Relaxed structures from a DFT study of GaMe3 adsorbed on TiN(111), with a full layer of O in the places of the next N

They can include metastable forms and reference structures, such as a clean host or a free molecule. Learned potentials proposed many of the starting structures, and made any amorphous part.

A slab (C3GaH9N36O24Ti48), relaxed in r2SCAN+rVV10 with the first 48 atoms held:
121
Lattice="10.3475 0 0 -5.1737 8.9612 0 0 0 30" pbc="T T F"
O 1.725 0 5
O 6.898 0 5
O -0.862 1.494 5
O 4.311 1.494 5
O 1.725 2.987 5
O 6.898 2.987 5
O -0.862 4.481 5
O 4.311 4.481 5
O -3.449 5.974 5
O 1.725 5.974 5
O -0.862 7.468 5
O 4.311 7.468 5
Ti 3.449 0 5.95
Ti 8.623 0 5.95
Ti 0.862 1.494 5.95
Ti 6.036 1.494 5.95
Ti -1.725 2.987 5.95
Ti 3.449 2.987 5.95
Ti 0.862 4.481 5.95
Ti 6.036 4.481 5.95
Ti -1.725 5.974 5.95
Ti 3.449 5.974 5.95
Ti -4.311 7.468 5.95
Ti 0.862 7.468 5.95
N 0 0 7.17
N 5.174 0 7.17
N 2.587 1.494 7.17
N 7.761 1.494 7.17
N 0 2.987 7.17
N 5.174 2.987 7.17
N -2.587 4.481 7.17
N 2.587 4.481 7.17
N 0 5.974 7.17
N 5.174 5.974 7.17
N -2.587 7.468 7.17
N 2.587 7.468 7.17
Ti 1.725 0 8.389
Ti 6.898 0 8.389
Ti -0.862 1.494 8.389
Ti 4.311 1.494 8.389
Ti 1.725 2.987 8.389
Ti 6.898 2.987 8.389
Ti -0.862 4.481 8.389
Ti 4.311 4.481 8.389
Ti -3.449 5.974 8.389
Ti 1.725 5.974 8.389
Ti -0.862 7.468 8.389
Ti 4.311 7.468 8.389
N 8.623 0.002 9.618
N 0.867 1.476 9.596
N 6.042 1.51 9.599
N -1.723 2.994 9.616
N 3.448 2.99 9.616
N 0.859 4.488 9.611
N 6.047 4.483 9.611
N -1.723 5.976 9.607
N 3.435 5.976 9.597
N -4.305 7.465 9.616
N 0.853 7.47 9.617
N -1.727 8.955 9.615
Ti 5.184 0.049 10.791
Ti 2.576 1.482 10.833
Ti 7.754 1.517 10.82
Ti 0.034 2.956 10.785
Ti 5.191 3.003 10.839
Ti 2.571 4.502 10.832
Ti 5.129 5.964 10.791
Ti 2.57 7.453 10.82
Ti -5.157 8.952 10.839
Ti -2.556 4.527 10.882
Ti -0.045 5.979 10.877
Ti -2.558 7.429 10.873
N -0.843 4.441 12.017
N 6.844 5.976 12.019
N -0.834 7.513 12.024
N 1.728 0.003 12.062
N 6.9 0.009 12.056
N -0.856 1.493 12.057
N 4.33 1.489 12.059
N 1.72 2.982 12.059
N 6.898 2.985 12.063
N 4.307 4.487 12.057
N 1.727 5.975 12.057
N 4.31 7.477 12.054
Ti -1.704 3.03 13.221
Ti 3.474 2.967 13.248
Ti 0.804 4.482 13.185
Ti 6.066 4.519 13.235
Ti -4.264 7.434 13.229
Ti 0.829 7.459 13.221
Ti -1.708 8.927 13.233
Ti 3.5 6.012 13.266
Ti 0.878 1.511 13.355
Ti 6.027 1.497 13.38
Ti 3.46 8.959 13.362
O 10.337 0.008 14.225
O 2.581 1.501 14.226
O 7.758 1.478 14.226
O -0.002 2.988 14.24
O 5.17 2.984 14.237
O 5.181 5.971 14.246
O 2.59 7.478 14.213
O 0.007 8.96 14.245
O 2.59 4.494 14.353
O 7.751 4.452 14.368
O 0.073 5.958 14.4
O -2.594 7.494 14.374
Ti -1.705 5.97 14.886
Ga 2.391 4.609 16.241
H 4.03 6.525 16.477
H 2.141 2.138 16.632
H 0.565 2.917 16.648
H 2.384 7.058 16.809
C -1.692 5.957 16.947
C 1.597 3.014 16.986
C 3.099 6.251 16.973
H -1.213 5.044 17.314
H -2.723 5.992 17.311
H -1.148 6.833 17.312
H 3.267 6.132 18.044
H 1.626 3.053 18.075

A slab (C3GaH9N36O24Ti48), relaxed in r2SCAN+rVV10 with the first 48 atoms held:
121
Lattice="10.3475 0 0 -5.1737 8.9612 0 0 0 30" pbc="T T F"
O 1.725 0 5
O 6.898 0 5
O -0.862 1.494 5
O 4.311 1.494 5
O 1.725 2.987 5
O 6.898 2.987 5
O -0.862 4.481 5
O 4.311 4.481 5
O -3.449 5.974 5
O 1.725 5.974 5
O -0.862 7.468 5
O 4.311 7.468 5
Ti 3.449 0 5.95
Ti 8.623 0 5.95
Ti 0.862 1.494 5.95
Ti 6.036 1.494 5.95
Ti -1.725 2.987 5.95
Ti 3.449 2.987 5.95
Ti 0.862 4.481 5.95
Ti 6.036 4.481 5.95
Ti -1.725 5.974 5.95
Ti 3.449 5.974 5.95
Ti -4.311 7.468 5.95
Ti 0.862 7.468 5.95
N 0 0 7.17
N 5.174 0 7.17
N 2.587 1.494 7.17
N 7.761 1.494 7.17
N 0 2.987 7.17
N 5.174 2.987 7.17
N -2.587 4.481 7.17
N 2.587 4.481 7.17
N 0 5.974 7.17
N 5.174 5.974 7.17
N -2.587 7.468 7.17
N 2.587 7.468 7.17
Ti 1.725 0 8.389
Ti 6.898 0 8.389
Ti -0.862 1.494 8.389
Ti 4.311 1.494 8.389
Ti 1.725 2.987 8.389
Ti 6.898 2.987 8.389
Ti -0.862 4.481 8.389
Ti 4.311 4.481 8.389
Ti -3.449 5.974 8.389
Ti 1.725 5.974 8.389
Ti -0.862 7.468 8.389
Ti 4.311 7.468 8.389
N 3.45 0 9.61
N 8.623 0.003 9.609
N 0.862 1.496 9.609
N 6.036 1.494 9.609
N -1.725 2.99 9.609
N 3.452 2.989 9.609
N 0.864 4.482 9.609
N 6.038 4.482 9.61
N -1.724 5.974 9.61
N 3.452 5.976 9.609
N -4.311 7.47 9.609
N 0.863 7.467 9.609
Ti -0.001 0.005 10.817
Ti 5.175 -0.001 10.817
Ti 2.588 1.497 10.81
Ti 7.761 1.499 10.822
Ti -0.002 2.991 10.821
Ti 5.178 2.991 10.821
Ti -2.585 4.483 10.827
Ti 2.592 4.484 10.817
Ti -0.001 5.975 10.822
Ti 5.178 5.976 10.821
Ti -2.586 7.467 10.82
Ti 2.588 7.47 10.815
N 1.726 0.004 12.054
N 6.899 0.001 12.057
N -0.86 1.494 12.059
N 4.311 1.495 12.055
N 1.728 2.988 12.055
N 6.901 2.99 12.063
N -0.862 4.484 12.063
N 4.311 4.483 12.059
N -3.448 5.976 12.062
N 1.726 5.977 12.057
N -0.86 7.471 12.058
N 4.312 7.471 12.057
Ti 3.46 0.011 13.305
Ti 8.631 0.012 13.303
Ti 0.866 1.504 13.306
Ti 6.049 1.509 13.303
Ti -1.718 2.998 13.295
Ti 3.455 3.002 13.307
Ti 0.862 4.496 13.302
Ti 6.042 4.49 13.294
Ti -1.718 5.986 13.297
Ti 3.456 5.985 13.304
Ti -4.304 7.472 13.304
Ti 0.869 7.481 13.304
O 0.003 0.002 14.225
O 5.173 0.002 14.226
O 2.587 1.495 14.222
O 7.757 1.489 14.228
O 0.013 2.988 14.214
O 5.167 2.978 14.215
O 2.587 4.481 14.225
O 0.008 5.975 14.228
O 5.172 5.983 14.227
O -2.591 7.481 14.214
O 2.588 7.469 14.226
O -2.586 4.483 14.276
H 8.919 2.176 16.543
H 5.181 4.637 16.538
H -1.17 6.648 16.54
H 5.664 2.948 16.801
H -0.208 3.443 16.797
Ga -2.588 4.486 16.842
H -2.875 7.07 16.8
C -1.207 3.105 17.072
C 5.872 3.983 17.072
C -2.082 6.373 17.072
H -1.192 2.865 18.141
H 5.655 4.095 18.14
H -1.878 6.504 18.141

A slab (C3GaH9N36O24Ti48), relaxed in r2SCAN+rVV10 with the first 48 atoms held:
121
Lattice="10.3475 0 0 -5.1737 8.9612 0 0 0 30" pbc="T T F"
O 1.725 0 5
O 6.898 0 5
O -0.862 1.494 5
O 4.311 1.494 5
O 1.725 2.987 5
O 6.898 2.987 5
O -0.862 4.481 5
O 4.311 4.481 5
O -3.449 5.974 5
O 1.725 5.974 5
O -0.862 7.468 5
O 4.311 7.468 5
Ti 3.449 0 5.95
Ti 8.623 0 5.95
Ti 0.862 1.494 5.95
Ti 6.036 1.494 5.95
Ti -1.725 2.987 5.95
Ti 3.449 2.987 5.95
Ti 0.862 4.481 5.95
Ti 6.036 4.481 5.95
Ti -1.725 5.974 5.95
Ti 3.449 5.974 5.95
Ti -4.311 7.468 5.95
Ti 0.862 7.468 5.95
N 0 0 7.17
N 5.174 0 7.17
N 2.587 1.494 7.17
N 7.761 1.494 7.17
N 0 2.987 7.17
N 5.174 2.987 7.17
N -2.587 4.481 7.17
N 2.587 4.481 7.17
N 0 5.974 7.17
N 5.174 5.974 7.17
N -2.587 7.468 7.17
N 2.587 7.468 7.17
Ti 1.725 0 8.389
Ti 6.898 0 8.389
Ti -0.862 1.494 8.389
Ti 4.311 1.494 8.389
Ti 1.725 2.987 8.389
Ti 6.898 2.987 8.389
Ti -0.862 4.481 8.389
Ti 4.311 4.481 8.389
Ti -3.449 5.974 8.389
Ti 1.725 5.974 8.389
Ti -0.862 7.468 8.389
Ti 4.311 7.468 8.389
N 3.45 0 9.61
N 8.625 0.002 9.609
N 0.863 1.496 9.609
N 6.037 1.494 9.609
N -1.725 2.99 9.609
N 3.45 2.987 9.609
N 0.862 4.483 9.609
N 6.037 4.482 9.609
N -1.725 5.976 9.609
N 3.451 5.977 9.609
N -4.31 7.47 9.609
N 0.864 7.469 9.609
Ti 0.004 0.003 10.822
Ti 5.174 0.001 10.822
Ti 2.588 1.493 10.818
Ti 7.762 1.496 10.818
Ti -0.001 2.991 10.817
Ti 5.176 2.987 10.817
Ti -2.587 4.486 10.823
Ti 2.588 4.484 10.81
Ti -0.002 5.979 10.82
Ti 5.178 5.978 10.82
Ti -2.585 7.47 10.826
Ti 2.591 7.471 10.818
N 1.726 0.002 12.062
N 6.9 0.003 12.059
N -0.861 1.496 12.059
N 4.315 1.498 12.057
N 1.726 2.99 12.054
N 6.899 2.989 12.059
N -0.86 4.481 12.058
N 4.312 4.482 12.054
N -3.447 5.978 12.062
N 1.727 5.976 12.055
N -0.862 7.471 12.062
N 4.31 7.471 12.058
Ti 3.456 0.012 13.295
Ti 8.63 0.011 13.303
Ti 0.869 1.498 13.306
Ti 6.044 1.507 13.306
Ti -1.716 3 13.303
Ti 3.459 2.999 13.305
Ti 0.866 4.492 13.304
Ti 6.05 4.496 13.303
Ti -1.718 5.985 13.296
Ti 3.454 5.99 13.306
Ti -4.307 7.478 13.294
Ti 0.862 7.484 13.303
O 0.001 0.005 14.231
O 5.177 0.003 14.23
O 2.588 1.506 14.21
O 7.762 1.495 14.228
O 0.005 2.989 14.226
O 5.172 2.99 14.226
O 2.588 4.481 14.22
O 7.76 4.479 14.231
O 0.01 5.971 14.212
O 5.165 5.969 14.212
O 2.586 7.467 14.227
O -2.586 7.471 14.272
H 1.492 0.871 16.639
H 6.292 5.371 16.643
H -0.007 7.277 16.632
H 3.258 1.044 16.738
H -0.738 5.661 16.744
H 5.26 6.815 16.73
Ga -2.58 7.493 16.877
C 2.4 0.475 17.098
C 6.18 6.356 17.097
C -0.801 6.691 17.098
H 2.32 0.653 18.176
H 6.059 6.203 18.175
H -0.601 6.679 18.175

A slab (C3GaH9N36O24Ti48), relaxed in r2SCAN+rVV10 with the first 48 atoms held:
121
Lattice="10.3475 0 0 -5.1737 8.9612 0 0 0 30" pbc="T T F"
O 1.725 0 5
O 6.898 0 5
O -0.862 1.494 5
O 4.311 1.494 5
O 1.725 2.987 5
O 6.898 2.987 5
O -0.862 4.481 5
O 4.311 4.481 5
O -3.449 5.974 5
O 1.725 5.974 5
O -0.862 7.468 5
O 4.311 7.468 5
Ti 3.449 0 5.95
Ti 8.623 0 5.95
Ti 0.862 1.494 5.95
Ti 6.036 1.494 5.95
Ti -1.725 2.987 5.95
Ti 3.449 2.987 5.95
Ti 0.862 4.481 5.95
Ti 6.036 4.481 5.95
Ti -1.725 5.974 5.95
Ti 3.449 5.974 5.95
Ti -4.311 7.468 5.95
Ti 0.862 7.468 5.95
N 0 0 7.17
N 5.174 0 7.17
N 2.587 1.494 7.17
N 7.761 1.494 7.17
N 0 2.987 7.17
N 5.174 2.987 7.17
N -2.587 4.481 7.17
N 2.587 4.481 7.17
N 0 5.974 7.17
N 5.174 5.974 7.17
N -2.587 7.468 7.17
N 2.587 7.468 7.17
Ti 1.725 0 8.389
Ti 6.898 0 8.389
Ti -0.862 1.494 8.389
Ti 4.311 1.494 8.389
Ti 1.725 2.987 8.389
Ti 6.898 2.987 8.389
Ti -0.862 4.481 8.389
Ti 4.311 4.481 8.389
Ti -3.449 5.974 8.389
Ti 1.725 5.974 8.389
Ti -0.862 7.468 8.389
Ti 4.311 7.468 8.389
N 3.451 0.001 9.609
N 8.625 0.001 9.609
N 0.862 1.494 9.609
N 6.038 1.495 9.609
N -1.724 2.989 9.609
N 3.449 2.988 9.61
N 0.862 4.481 9.61
N 6.036 4.484 9.609
N -1.724 5.977 9.61
N 3.45 5.975 9.609
N -4.311 7.47 9.609
N 0.864 7.469 9.609
Ti 0.001 0.003 10.825
Ti 5.176 0.002 10.818
Ti 2.586 1.494 10.82
Ti 7.765 1.495 10.821
Ti 0 2.988 10.821
Ti 5.175 2.99 10.812
Ti -2.586 4.485 10.817
Ti 2.587 4.483 10.818
Ti 0.001 5.977 10.814
Ti 5.174 5.979 10.822
Ti -2.587 7.472 10.822
Ti 2.591 7.47 10.822
N 1.726 0.003 12.062
N 6.896 0.003 12.057
N -0.861 1.497 12.062
N 4.313 1.496 12.057
N 1.727 2.992 12.056
N 6.899 2.99 12.057
N -0.861 4.483 12.058
N 4.312 4.483 12.057
N -3.446 5.974 12.057
N 1.726 5.976 12.058
N -0.861 7.47 12.059
N 4.312 7.47 12.063
Ti 3.448 0.012 13.31
Ti 8.63 0.011 13.291
Ti 0.869 1.504 13.293
Ti 6.042 1.503 13.304
Ti -1.714 2.993 13.309
Ti 3.455 3.002 13.304
Ti 0.871 4.494 13.304
Ti 6.047 4.493 13.304
Ti -1.72 5.985 13.304
Ti 3.459 5.992 13.31
Ti -4.307 7.481 13.293
Ti 0.868 7.482 13.303
O 5.173 0.002 14.227
O 2.593 1.501 14.219
O 7.755 1.498 14.218
O 0.003 2.995 14.224
O 5.175 2.988 14.223
O -2.585 4.481 14.227
O 2.588 4.482 14.227
O 0 5.975 14.225
O 5.175 5.968 14.22
O -2.582 7.466 14.226
O 2.581 7.467 14.226
O 0 0.003 14.269
H -0.882 2.451 16.577
H 3.473 7.048 16.608
H -2.669 8.537 16.576
H 2.231 1.314 16.819
H 8.089 1.35 16.814
H 5.115 6.398 16.801
Ga 10.325 0.031 16.929
C 1.914 0.316 17.119
C 9.114 1.569 17.114
C 4.424 7.176 17.126
H 2.151 0.199 18.182
H 9.097 1.828 18.178
H 4.235 7.022 18.194

A slab (C3GaH9N36O24Ti48), relaxed in rev-vdW-DF2 with the first 48 atoms held:
121
Lattice="10.362 0 0 -5.181 8.9737 0 0 0 30.042" pbc="T T F"
O 1.727 0 5.007
O 6.908 0 5.007
O -0.863 1.496 5.007
O 4.317 1.496 5.007
O 1.727 2.991 5.007
O 6.908 2.991 5.007
O -0.863 4.487 5.007
O 4.317 4.487 5.007
O -3.454 5.982 5.007
O 1.727 5.982 5.007
O -0.863 7.479 5.007
O 4.317 7.479 5.007
Ti 3.454 0 5.958
Ti 8.635 0 5.958
Ti 0.863 1.496 5.958
Ti 6.045 1.496 5.958
Ti -1.727 2.991 5.958
Ti 3.454 2.991 5.958
Ti 0.863 4.487 5.958
Ti 6.045 4.487 5.958
Ti -1.727 5.982 5.958
Ti 3.454 5.982 5.958
Ti -4.317 7.479 5.958
Ti 0.863 7.479 5.958
N 0 0 7.18
N 5.181 0 7.18
N 2.591 1.496 7.18
N 7.772 1.496 7.18
N 0 2.991 7.18
N 5.181 2.991 7.18
N -2.591 4.487 7.18
N 2.591 4.487 7.18
N 0 5.982 7.18
N 5.181 5.982 7.18
N -2.591 7.479 7.18
N 2.591 7.479 7.18
Ti 1.727 0 8.401
Ti 6.908 0 8.401
Ti -0.863 1.496 8.401
Ti 4.317 1.496 8.401
Ti 1.727 2.991 8.401
Ti 6.908 2.991 8.401
Ti -0.863 4.487 8.401
Ti 4.317 4.487 8.401
Ti -3.454 5.982 8.401
Ti 1.727 5.982 8.401
Ti -0.863 7.479 8.401
Ti 4.317 7.479 8.401
N 3.454 0.001 9.622
N 8.636 0.003 9.622
N 0.864 1.498 9.622
N 6.045 1.496 9.622
N -1.727 2.994 9.622
N 3.456 2.993 9.622
N 0.865 4.488 9.622
N 6.046 4.488 9.622
N -1.727 5.983 9.622
N 3.456 5.984 9.622
N -4.317 7.48 9.622
N 0.864 7.479 9.622
Ti 0.001 0.005 10.833
Ti 5.181 0.002 10.833
Ti 2.592 1.499 10.832
Ti 7.773 1.501 10.836
Ti 0 2.995 10.836
Ti 5.185 2.995 10.837
Ti -2.589 4.49 10.84
Ti 2.594 4.489 10.833
Ti 0 5.984 10.835
Ti 5.185 5.984 10.835
Ti -2.589 7.479 10.836
Ti 2.592 7.481 10.829
N 1.728 0.003 12.072
N 6.909 0.001 12.071
N -0.861 1.496 12.073
N 4.318 1.497 12.072
N 1.729 2.993 12.072
N 6.909 2.994 12.075
N -0.862 4.489 12.075
N 4.317 4.489 12.073
N -3.452 5.985 12.075
N 1.729 5.985 12.071
N -0.861 7.482 12.073
N 4.317 7.481 12.071
Ti 3.46 0.01 13.321
Ti 8.643 0.012 13.322
Ti 0.868 1.507 13.321
Ti 6.052 1.511 13.319
Ti -1.723 3.002 13.31
Ti 3.46 3.003 13.321
Ti 0.865 4.496 13.319
Ti 6.051 4.497 13.31
Ti -1.721 5.991 13.312
Ti 3.461 5.991 13.323
Ti -4.308 7.485 13.319
Ti 0.868 7.49 13.322
O 7.767 1.49 14.248
O 0.008 5.983 14.247
O 5.179 5.991 14.247
O 0.001 0.001 14.253
O 5.182 0.001 14.253
O 2.591 1.497 14.254
O 0.007 2.994 14.253
O 5.179 2.986 14.253
O -2.59 4.488 14.293
O 2.591 4.488 14.253
O -2.593 7.484 14.253
O 2.591 7.479 14.252
H -0.876 2.547 16.671
H 5.242 3.955 16.674
H -1.776 6.93 16.683
H 7.833 1.874 16.847
H 5.487 5.723 16.847
H -0.367 5.831 16.847
Ga 7.772 4.477 17.027
C 8.526 2.651 17.196
C 5.813 4.735 17.197
C -1.385 6.042 17.201
H 8.715 2.479 18.269
H 5.571 4.659 18.27
H -1.327 6.284 18.275

A slab (C3GaH9N36O24Ti48), relaxed in vdW-DF2 with the first 48 atoms held:
121
Lattice="10.6041 0 0 -5.3021 9.1834 0 0 0 30.744" pbc="T T F"
O 1.768 0 5.124
O 7.069 0 5.124
O -0.883 1.531 5.124
O 4.418 1.531 5.124
O 1.768 3.061 5.124
O 7.069 3.061 5.124
O -0.883 4.592 5.124
O 4.418 4.592 5.124
O -3.535 6.122 5.124
O 1.768 6.122 5.124
O -0.883 7.653 5.124
O 4.418 7.653 5.124
Ti 3.534 0 6.098
Ti 8.837 0 6.098
Ti 0.883 1.531 6.098
Ti 6.186 1.531 6.098
Ti -1.768 3.061 6.098
Ti 3.534 3.061 6.098
Ti 0.883 4.592 6.098
Ti 6.186 4.592 6.098
Ti -1.768 6.122 6.098
Ti 3.534 6.122 6.098
Ti -4.418 7.653 6.098
Ti 0.883 7.653 6.098
N 0 0 7.348
N 5.302 0 7.348
N 2.651 1.531 7.348
N 7.953 1.531 7.348
N 0 3.061 7.348
N 5.302 3.061 7.348
N -2.651 4.592 7.348
N 2.651 4.592 7.348
N 0 6.122 7.348
N 5.302 6.122 7.348
N -2.651 7.653 7.348
N 2.651 7.653 7.348
Ti 1.768 0 8.597
Ti 7.069 0 8.597
Ti -0.883 1.531 8.597
Ti 4.418 1.531 8.597
Ti 1.768 3.061 8.597
Ti 7.069 3.061 8.597
Ti -0.883 4.592 8.597
Ti 4.418 4.592 8.597
Ti -3.535 6.122 8.597
Ti 1.768 6.122 8.597
Ti -0.883 7.653 8.597
Ti 4.418 7.653 8.597
N 3.534 0 9.847
N 8.836 0.002 9.847
N 0.883 1.533 9.847
N 6.186 1.531 9.846
N -1.767 3.063 9.846
N 3.537 3.062 9.847
N 0.886 4.592 9.847
N 6.187 4.593 9.846
N -1.767 6.122 9.846
N 3.536 6.123 9.847
N -4.419 7.655 9.847
N 0.884 7.652 9.847
Ti -0.001 0.004 11.084
Ti 2.652 1.531 11.079
Ti 7.952 1.533 11.088
Ti -0.001 3.064 11.087
Ti 5.305 3.062 11.088
Ti -2.65 4.593 11.09
Ti 2.655 4.592 11.084
Ti -0.001 6.122 11.087
Ti 5.305 6.123 11.088
Ti -2.651 7.652 11.086
Ti 2.651 7.654 11.079
Ti -0.001 9.181 11.083
N 1.768 0.003 12.348
N 7.07 0.001 12.349
N 4.418 1.531 12.348
N 1.77 3.062 12.349
N 1.769 6.125 12.348
N -0.881 7.657 12.349
N 4.418 7.656 12.349
N -0.881 1.531 12.35
N 7.071 3.063 12.353
N -0.881 4.595 12.352
N 4.417 4.594 12.35
N -3.534 6.126 12.352
Ti 3.546 0.016 13.642
Ti 8.85 0.017 13.641
Ti 0.889 1.548 13.642
Ti 6.2 1.553 13.642
Ti -1.762 3.079 13.621
Ti 3.543 3.082 13.644
Ti 0.883 4.61 13.642
Ti 6.198 4.605 13.619
Ti -1.761 6.133 13.621
Ti 3.546 6.136 13.641
Ti -4.404 7.661 13.644
Ti 0.892 7.671 13.642
O 0.003 0.001 14.56
O 5.303 0.002 14.56
O 2.652 1.532 14.559
O 7.95 1.525 14.559
O 0.01 3.065 14.557
O 5.298 3.055 14.558
O -2.649 4.595 14.594
O 2.651 4.594 14.56
O 0.009 6.126 14.558
O 5.3 6.133 14.558
O -2.653 7.663 14.557
O 2.652 7.655 14.559
H 8.475 2.04 17.124
H 5.48 5.417 17.124
H -0.703 6.323 17.123
H -0.608 2.968 17.162
H 5.522 3.636 17.161
H -2.267 7.177 17.164
Ga -2.652 4.593 17.463
C -1.604 2.871 17.598
C 5.936 4.546 17.598
C -1.685 6.363 17.599
H -1.488 2.637 18.661
H 5.675 4.564 18.661
H -1.538 6.579 18.662

A slab (C3GaH9N36O24Ti48), relaxed in rev-vdW-DF2 with the first 48 atoms held:
121
Lattice="10.362 0 0 -5.181 8.9737 0 0 0 30.042" pbc="T T F"
O 1.727 0 5.007
O 6.908 0 5.007
O -0.863 1.496 5.007
O 4.317 1.496 5.007
O 1.727 2.991 5.007
O 6.908 2.991 5.007
O -0.863 4.487 5.007
O 4.317 4.487 5.007
O -3.454 5.982 5.007
O 1.727 5.982 5.007
O -0.863 7.479 5.007
O 4.317 7.479 5.007
Ti 3.454 0 5.958
Ti 8.635 0 5.958
Ti 0.863 1.496 5.958
Ti 6.045 1.496 5.958
Ti -1.727 2.991 5.958
Ti 3.454 2.991 5.958
Ti 0.863 4.487 5.958
Ti 6.045 4.487 5.958
Ti -1.727 5.982 5.958
Ti 3.454 5.982 5.958
Ti -4.317 7.479 5.958
Ti 0.863 7.479 5.958
N 0 0 7.18
N 5.181 0 7.18
N 2.591 1.496 7.18
N 7.772 1.496 7.18
N 0 2.991 7.18
N 5.181 2.991 7.18
N -2.591 4.487 7.18
N 2.591 4.487 7.18
N 0 5.982 7.18
N 5.181 5.982 7.18
N -2.591 7.479 7.18
N 2.591 7.479 7.18
Ti 1.727 0 8.401
Ti 6.908 0 8.401
Ti -0.863 1.496 8.401
Ti 4.317 1.496 8.401
Ti 1.727 2.991 8.401
Ti 6.908 2.991 8.401
Ti -0.863 4.487 8.401
Ti 4.317 4.487 8.401
Ti -3.454 5.982 8.401
Ti 1.727 5.982 8.401
Ti -0.863 7.479 8.401
Ti 4.317 7.479 8.401
N 8.635 0.002 9.63
N 0.869 1.48 9.61
N 6.051 1.512 9.612
N -1.725 2.998 9.629
N 3.453 2.994 9.628
N 0.861 4.494 9.624
N 6.055 4.489 9.625
N -1.725 5.984 9.622
N 3.439 5.984 9.61
N -4.311 7.476 9.628
N 0.855 7.48 9.629
N -1.73 8.968 9.628
Ti 5.192 0.046 10.806
Ti 2.582 1.486 10.847
Ti 7.766 1.517 10.836
Ti 0.032 2.962 10.802
Ti 2.577 4.505 10.848
Ti 5.139 5.974 10.806
Ti 2.575 7.465 10.837
Ti 5.197 3.006 10.852
Ti -2.562 4.53 10.893
Ti -0.04 5.987 10.89
Ti -2.563 7.443 10.884
Ti -5.166 8.967 10.852
N -0.846 4.451 12.036
N 6.859 5.985 12.036
N -0.838 7.52 12.041
N 1.73 0.002 12.075
N 6.91 0.008 12.072
N -0.858 1.495 12.072
N 4.336 1.491 12.072
N 1.722 2.987 12.073
N 6.908 2.989 12.077
N 4.315 4.493 12.07
N 1.728 5.983 12.073
N 4.316 7.489 12.069
Ti -1.704 3.032 13.24
Ti 0.807 4.488 13.21
Ti 6.07 4.525 13.25
Ti -4.276 7.443 13.246
Ti 0.829 7.472 13.241
Ti 3.476 2.972 13.264
Ti 3.498 6.017 13.281
Ti -1.71 8.942 13.251
Ti 0.879 1.511 13.363
Ti 6.036 1.502 13.392
Ti 3.464 8.972 13.379
O 2.594 7.486 14.243
O 10.353 0.007 14.252
O 2.587 1.503 14.252
O 7.768 1.482 14.254
O -0.002 2.993 14.266
O 5.175 2.99 14.265
O 5.189 5.98 14.268
O 0.005 8.972 14.27
O 2.598 4.497 14.381
O 7.759 4.457 14.394
O 0.067 5.969 14.422
O -2.602 7.508 14.399
Ti -1.712 5.98 14.917
Ga 2.49 4.562 16.312
H 4.267 6.362 16.56
H 2.196 2.076 16.693
H 0.617 2.885 16.658
H 2.642 7.042 16.798
C 1.645 2.963 17.036
C -1.707 5.966 16.99
C 3.29 6.186 17.031
H -1.234 5.043 17.361
H -2.747 6.01 17.352
H -1.155 6.844 17.362
H 1.644 3.007 18.132
H 3.403 6.09 18.118

A slab (C3GaH9N36O24Ti48), relaxed in vdW-DF2 with the first 48 atoms held:
121
Lattice="10.6041 0 0 -5.3021 9.1834 0 0 0 30.744" pbc="T T F"
O 1.768 0 5.124
O 7.069 0 5.124
O -0.883 1.531 5.124
O 4.418 1.531 5.124
O 1.768 3.061 5.124
O 7.069 3.061 5.124
O -0.883 4.592 5.124
O 4.418 4.592 5.124
O -3.535 6.122 5.124
O 1.768 6.122 5.124
O -0.883 7.653 5.124
O 4.418 7.653 5.124
Ti 3.534 0 6.098
Ti 8.837 0 6.098
Ti 0.883 1.531 6.098
Ti 6.186 1.531 6.098
Ti -1.768 3.061 6.098
Ti 3.534 3.061 6.098
Ti 0.883 4.592 6.098
Ti 6.186 4.592 6.098
Ti -1.768 6.122 6.098
Ti 3.534 6.122 6.098
Ti -4.418 7.653 6.098
Ti 0.883 7.653 6.098
N 0 0 7.348
N 5.302 0 7.348
N 2.651 1.531 7.348
N 7.953 1.531 7.348
N 0 3.061 7.348
N 5.302 3.061 7.348
N -2.651 4.592 7.348
N 2.651 4.592 7.348
N 0 6.122 7.348
N 5.302 6.122 7.348
N -2.651 7.653 7.348
N 2.651 7.653 7.348
Ti 1.768 0 8.597
Ti 7.069 0 8.597
Ti -0.883 1.531 8.597
Ti 4.418 1.531 8.597
Ti 1.768 3.061 8.597
Ti 7.069 3.061 8.597
Ti -0.883 4.592 8.597
Ti 4.418 4.592 8.597
Ti -3.535 6.122 8.597
Ti 1.768 6.122 8.597
Ti -0.883 7.653 8.597
Ti 4.418 7.653 8.597
N 0.887 1.512 9.831
N 6.192 1.548 9.835
N 0.881 4.598 9.848
N 6.195 4.595 9.848
N -1.765 6.124 9.841
N 3.519 6.125 9.831
N 8.836 0.002 9.858
N -1.765 3.066 9.854
N 3.533 3.064 9.856
N -4.414 7.65 9.852
N 0.875 7.657 9.853
N -1.77 9.179 9.852
Ti 5.315 0.063 11.059
Ti 2.632 1.514 11.098
Ti 7.94 1.558 11.088
Ti 0.04 3.021 11.051
Ti 5.326 3.077 11.108
Ti 2.632 4.62 11.096
Ti 5.246 6.109 11.057
Ti -2.615 7.604 11.147
Ti 2.628 7.633 11.087
Ti -5.284 9.177 11.113
Ti -2.611 4.652 11.155
Ti -0.058 6.128 11.156
N -0.876 1.532 12.348
N -0.857 4.54 12.301
N 7.006 6.124 12.303
N -0.849 7.71 12.306
N 1.771 0.001 12.357
N 7.068 0.01 12.35
N 4.44 1.527 12.354
N 1.76 3.054 12.356
N 7.071 3.062 12.357
N 4.411 4.599 12.351
N 1.768 6.12 12.354
N 4.414 7.659 12.35
Ti -1.747 3.109 13.534
Ti 0.821 4.602 13.511
Ti -4.358 7.61 13.547
Ti 0.842 7.633 13.54
Ti 3.558 3.047 13.558
Ti 6.232 4.632 13.556
Ti 3.599 6.159 13.615
Ti -1.759 9.135 13.55
Ti 0.898 1.55 13.738
Ti 3.544 9.167 13.691
Ti 6.174 1.523 13.776
O -0.011 0.018 14.563
O 5.309 0.005 14.587
O 2.638 1.538 14.563
O 7.943 1.512 14.564
O 0.001 3.055 14.58
O 5.304 3.051 14.576
O 5.311 6.116 14.58
O 2.654 7.66 14.552
O 2.663 4.608 14.702
O 7.956 4.581 14.712
O 0.037 6.109 14.739
O -2.648 7.659 14.719
Ti -1.754 6.116 15.287
Ga 2.581 4.653 16.679
H 2.177 2.154 17.05
H 4.461 6.364 16.996
H 0.638 3.026 17.055
H 2.882 7.157 17.1
C 1.668 3.047 17.411
C -1.745 6.091 17.394
C 3.455 6.281 17.407
H -1.259 5.176 17.75
H -2.777 6.116 17.758
H -1.206 6.967 17.768
H 1.692 3.084 18.5
H 3.491 6.215 18.494
